Relaxed structures: AgAlO2

The amount of Te in AgAlO2 was varied, by putting it in place of one Ag atom in cells of 28 and 16 atoms. In each cell the atoms and the lattice relaxed.

AgAlO2 (R-3m), relaxed in AM05 (VASP):
{"group": "R-3m", "cell": {"a": 2.885, "c": 18.279}, "sites": [["Ag", "3a", 0, 0, 0], ["Al", "3b", 0, 0, 0.5], ["O", "6c", 0, 0, 0.1143]]}

AgAlO2 (R-3m), relaxed in MS2 (VASP):
{"group": "R-3m", "cell": {"a": 2.877, "c": 18.322}, "sites": [["Ag", "3a", 0, 0, 0], ["Al", "3b", 0, 0, 0.5], ["O", "6c", 0, 0, 0.1147]]}

Te substituting for Ag in AgAlO2 (R-3m), 14.3% Te, relaxed in r2SCAN (VASP):
{"group": "R-3", "cell": {"a": 7.629, "c": 18.651}, "sites": [["Ag", "18f", 0.0486, 0.8128, 0.6668], ["Al", "3b", 0, 0, 0.5], ["Al", "18f", 0.0479, 0.8076, 0.168], ["O", "6c", 0, 0, 0.116], ["O", "18f", 0.0468, 0.8096, 0.7823], ["O", "18f", 0.0481, 0.8105, 0.5514], ["Te", "3a", 0, 0, 0]]}

Te substituting for Ag in AgAlO2 (R-3m), 14.3% Te, relaxed in PBEsol (GPAW):
{"group": "R-3", "cell": {"a": 7.649, "c": 18.587}, "sites": [["Ag", "18f", 0.0495, 0.2368, 0.6667], ["Al", "3b", 0, 0, 0.5], ["Al", "18f", 0.0478, 0.2402, 0.1682], ["O", "6c", 0, 0, 0.1158], ["O", "18f", 0.0469, 0.2376, 0.7815], ["O", "18f", 0.0483, 0.2376, 0.5521], ["Te", "3a", 0, 0, 0]]}

Te substituting for Ag in AgAlO2 (R-3m), 14.3% Te, relaxed in AM05 (VASP):
{"group": "R-3", "cell": {"a": 7.637, "c": 18.567}, "sites": [["Ag", "18f", 0.0497, 0.237, 0.6667], ["Al", "3b", 0, 0, 0.5], ["Al", "18f", 0.0479, 0.2402, 0.1683], ["O", "6c", 0, 0, 0.1162], ["O", "18f", 0.047, 0.2377, 0.7816], ["O", "18f", 0.0483, 0.2376, 0.5519], ["Te", "3a", 0, 0, 0]]}

Te substituting for Ag in AgAlO2 (R-3m), 14.3% Te, relaxed in HSE06 (VASP):
{"group": "R-3", "cell": {"a": 7.647, "c": 18.593}, "sites": [["Ag", "18f", 0.0503, 0.8125, 0.6668], ["Al", "3b", 0, 0, 0.5], ["Al", "18f", 0.0478, 0.8074, 0.168], ["O", "6c", 0, 0, 0.1155], ["O", "18f", 0.0467, 0.8098, 0.7823], ["O", "18f", 0.0481, 0.8106, 0.5516], ["Te", "3a", 0, 0, 0]]}

Te substituting for Ag in AgAlO2 (R-3m), 25% Te, relaxed in r2SCAN (VASP):
{"group": "R-3m", "cell": {"a": 5.764, "c": 18.897}, "sites": [["Ag", "9e", 0, 0.5, 0], ["Al", "3b", 0, 0, 0.5], ["Al", "9d", 0, 0.5, 0.5], ["O", "6c", 0, 0, 0.1149], ["O", "18h", 0.0022, 0.5011, 0.8834], ["Te", "3a", 0, 0, 0]]}

Te substituting for Ag in AgAlO2 (R-3m), 25% Te, relaxed in PBEsol (GPAW):
{"group": "R-3m", "cell": {"a": 5.777, "c": 18.834}, "sites": [["Ag", "9e", 0, 0.5, 0], ["Al", "3b", 0, 0, 0.5], ["Al", "9d", 0, 0.5, 0.5], ["O", "6c", 0, 0, 0.1146], ["O", "18h", 0.0018, 0.5009, 0.8843], ["Te", "3a", 0, 0, 0]]}

Te substituting for Ag in AgAlO2 (R-3m), 25% Te, relaxed in AM05 (VASP):
{"group": "R-3m", "cell": {"a": 5.768, "c": 18.826}, "sites": [["Ag", "9e", 0, 0.5, 0], ["Al", "3b", 0, 0, 0.5], ["Al", "9d", 0, 0.5, 0.5], ["O", "6c", 0, 0, 0.1149], ["O", "18h", 0.0018, 0.5009, 0.8841], ["Te", "3a", 0, 0, 0]]}

Te substituting for Ag in AgAlO2 (R-3m), 25% Te, relaxed in MS2 (VASP):
{"group": "R-3m", "cell": {"a": 5.751, "c": 18.863}, "sites": [["Ag", "9e", 0, 0.5, 0], ["Al", "3b", 0, 0, 0.5], ["Al", "9d", 0, 0.5, 0.5], ["O", "6c", 0, 0, 0.1149], ["O", "18h", 0.002, 0.501, 0.8836], ["Te", "3a", 0, 0, 0]]}

Te substituting for Ag in AgAlO2 (R-3m), 25% Te, relaxed in HSE06 (VASP):
{"group": "R-3m", "cell": {"a": 5.771, "c": 18.828}, "sites": [["Ag", "9e", 0, 0.5, 0], ["Al", "3b", 0, 0, 0.5], ["Al", "9d", 0, 0.5, 0.5], ["O", "6c", 0, 0, 0.1145], ["O", "18h", 0.0023, 0.5011, 0.8836], ["Te", "3a", 0, 0, 0]]}
